Relaxed structures: NaGeSb

In NaGeSb, every Na atom was replaced by Li, K or Ag. Each began in the structure of NaGeSb, and the atoms and the lattice relaxed within its symmetry.

NaGeSb (P63mc), relaxed in r2SCAN-L (VASP):
{"group": "P6_3mc", "cell": {"a": 4.055, "c": 11.745}, "sites": [["Ge", "2a", 0, 0, 0.1794], ["Na", "2b", "1/3", "2/3", 0.0009], ["Sb", "2b", "1/3", "2/3", 0.2962]]}

NaGeSb (P63mc), relaxed in HISS (our DFT code):
{"group": "P6_3mc", "cell": {"a": 4.017, "c": 11.971}, "sites": [["Ge", "2a", 0, 0, 0.1827], ["Na", "2b", "1/3", "2/3", 0.0001], ["Sb", "2b", "1/3", "2/3", 0.2938]]}

NaGeSb (P63mc), relaxed in LDA (CP2K):
{"group": "P6_3mc", "cell": {"a": 3.982, "c": 11.574}, "sites": [["Ge", "2a", 0, 0, 0.18], ["Na", "2b", "1/3", "2/3", 0.9999], ["Sb", "2b", "1/3", "2/3", 0.2967]]}

LiGeSb (P63mc), relaxed in PBEsol (our DFT code):
{"group": "P6_3mc", "cell": {"a": 4.003, "c": 9.949}, "sites": [["Ge", "2a", 0, 0, 0.1651], ["Li", "2b", "1/3", "2/3", 0.0047], ["Sb", "2b", "1/3", "2/3", 0.3068]]}

LiGeSb (P63mc), relaxed in r2SCAN+SOC (our DFT code):
{"group": "P6_3mc", "cell": {"a": 4.014, "c": 10.389}, "sites": [["Ge", "2a", 0, 0, 0.1675], ["Li", "2b", "1/3", "2/3", 0.0078], ["Sb", "2b", "1/3", "2/3", 0.3013]]}

LiGeSb (P63mc), relaxed in HSE06 (our DFT code):
{"group": "P6_3mc", "cell": {"a": 3.997, "c": 10.377}, "sites": [["Ge", "2a", 0, 0, 0.1676], ["Li", "2b", "1/3", "2/3", 0.0074], ["Sb", "2b", "1/3", "2/3", 0.3016]]}

LiGeSb (P63mc), relaxed in HISS (our DFT code):
{"group": "P6_3mc", "cell": {"a": 3.968, "c": 10.653}, "sites": [["Ge", "2a", 0, 0, 0.1696], ["Li", "2b", "1/3", "2/3", 0.0089], ["Sb", "2b", "1/3", "2/3", 0.2981]]}

KGeSb (P63mc), relaxed in PBEsol (our DFT code):
{"group": "P6_3mc", "cell": {"a": 4.112, "c": 12.843}, "sites": [["Ge", "2a", 0, 0, 0.1882], ["K", "2b", "1/3", "2/3", 0.9971], ["Sb", "2b", "1/3", "2/3", 0.2913]]}

KGeSb (P63mc), relaxed in r2SCAN+SOC (our DFT code):
{"group": "P6_3mc", "cell": {"a": 4.15, "c": 12.926}, "sites": [["Ge", "2a", 0, 0, 0.1889], ["K", "2b", "1/3", "2/3", 0.9972], ["Sb", "2b", "1/3", "2/3", 0.2905]]}

KGeSb (P63mc), relaxed in r2SCAN-L (VASP):
{"group": "P6_3mc", "cell": {"a": 4.148, "c": 12.842}, "sites": [["Ge", "2a", 0, 0, 0.1879], ["K", "2b", "1/3", "2/3", 0.9974], ["Sb", "2b", "1/3", "2/3", 0.2913]]}

KGeSb (P63mc), relaxed in HSE06 (our DFT code):
{"group": "P6_3mc", "cell": {"a": 4.136, "c": 13.053}, "sites": [["Ge", "2a", 0, 0, 0.1897], ["K", "2b", "1/3", "2/3", 0.997], ["Sb", "2b", "1/3", "2/3", 0.2899]]}

KGeSb (P63mc), relaxed in HISS (our DFT code):
{"group": "P6_3mc", "cell": {"a": 4.116, "c": 13.06}, "sites": [["Ge", "2a", 0, 0, 0.1903], ["K", "2b", "1/3", "2/3", 0.9972], ["Sb", "2b", "1/3", "2/3", 0.2891]]}

AgGeSb (P63mc), relaxed in PBEsol (our DFT code):
{"group": "P6_3mc", "cell": {"a": 4.076, "c": 9.321}, "sites": [["Ag", "2b", "1/3", "2/3", 0.0024], ["Ge", "2a", 0, 0, 0.152], ["Sb", "2b", "1/3", "2/3", 0.3222]]}

AgGeSb (P63mc), relaxed in r2SCAN+SOC (our DFT code):
{"group": "P6_3mc", "cell": {"a": 4.065, "c": 9.847}, "sites": [["Ag", "2b", "1/3", "2/3", 0.0017], ["Ge", "2a", 0, 0, 0.1625], ["Sb", "2b", "1/3", "2/3", 0.3125]]}

AgGeSb (P63mc), relaxed in r2SCAN-L (VASP):
{"group": "P6_3mc", "cell": {"a": 4.076, "c": 9.924}, "sites": [["Ag", "2b", "1/3", "2/3", 0.0006], ["Ge", "2a", 0, 0, 0.1637], ["Sb", "2b", "1/3", "2/3", 0.3123]]}

AgGeSb (P63mc), relaxed in HSE06 (our DFT code):
{"group": "P6_3mc", "cell": {"a": 4.014, "c": 10.267}, "sites": [["Ag", "2b", "1/3", "2/3", 0.0019], ["Ge", "2a", 0, 0, 0.1669], ["Sb", "2b", "1/3", "2/3", 0.3077]]}

AgGeSb (P63mc), relaxed in HISS (our DFT code) (doubtful: it relaxed to a cell whose proportions differ from the given one's by over 8%):
{"group": "P6_3mc", "cell": {"a": 3.975, "c": 10.512}, "sites": [["Ag", "2b", "1/3", "2/3", 0.0026], ["Ge", "2a", 0, 0, 0.1698], ["Sb", "2b", "1/3", "2/3", 0.3042]]}

AgGeSb (P63mc), relaxed in LDA (CP2K):
{"group": "P6_3mc", "cell": {"a": 4.046, "c": 9.292}, "sites": [["Ag", "2b", "1/3", "2/3", 0.0027], ["Ge", "2a", 0, 0, 0.1522], ["Sb", "2b", "1/3", "2/3", 0.3217]]}

AgGeSb (P63mc), held on the lattice of NaGeSb, relaxed in r2SCAN (our DFT code):
{"group": "P6_3mc", "cell": {"a": 4.048, "c": 11.777}, "sites": [["Ag", "2b", "1/3", "2/3", 0.0202], ["Ge", "2a", 0, 0, 0.1673], ["Sb", "2b", "1/3", "2/3", 0.2891]]}

AgGeSb (P63mc), held on the lattice of NaGeSb, relaxed in PBEsol (our DFT code):
{"group": "P6_3mc", "cell": {"a": 4.028, "c": 11.696}, "sites": [["Ag", "2b", "1/3", "2/3", 0.0249], ["Ge", "2a", 0, 0, 0.162], ["Sb", "2b", "1/3", "2/3", 0.2897]]}

AgGeSb (P63mc), held on the lattice of NaGeSb, relaxed in r2SCAN+SOC (our DFT code):
{"group": "P6_3mc", "cell": {"a": 4.05, "c": 11.763}, "sites": [["Ag", "2b", "1/3", "2/3", 0.02], ["Ge", "2a", 0, 0, 0.167], ["Sb", "2b", "1/3", "2/3", 0.2895]]}

AgGeSb (P63mc), held on the lattice of NaGeSb, relaxed in r2SCAN-L (VASP):
{"group": "P6_3mc", "cell": {"a": 4.058, "c": 11.708}, "sites": [["Ag", "2b", "1/3", "2/3", 0.013], ["Ge", "2a", 0, 0, 0.17], ["Sb", "2b", "1/3", "2/3", 0.2936]]}

AgGeSb (P63mc), held on the lattice of NaGeSb, relaxed in HSE06 (our DFT code):
{"group": "P6_3mc", "cell": {"a": 4.033, "c": 11.918}, "sites": [["Ag", "2b", "1/3", "2/3", 0.0201], ["Ge", "2a", 0, 0, 0.169], ["Sb", "2b", "1/3", "2/3", 0.2875]]}

AgGeSb (P63mc), held on the lattice of NaGeSb, relaxed in HISS (our DFT code):
{"group": "P6_3mc", "cell": {"a": 4.018, "c": 11.963}, "sites": [["Ag", "2b", "1/3", "2/3", 0.0192], ["Ge", "2a", 0, 0, 0.1707], ["Sb", "2b", "1/3", "2/3", 0.2866]]}
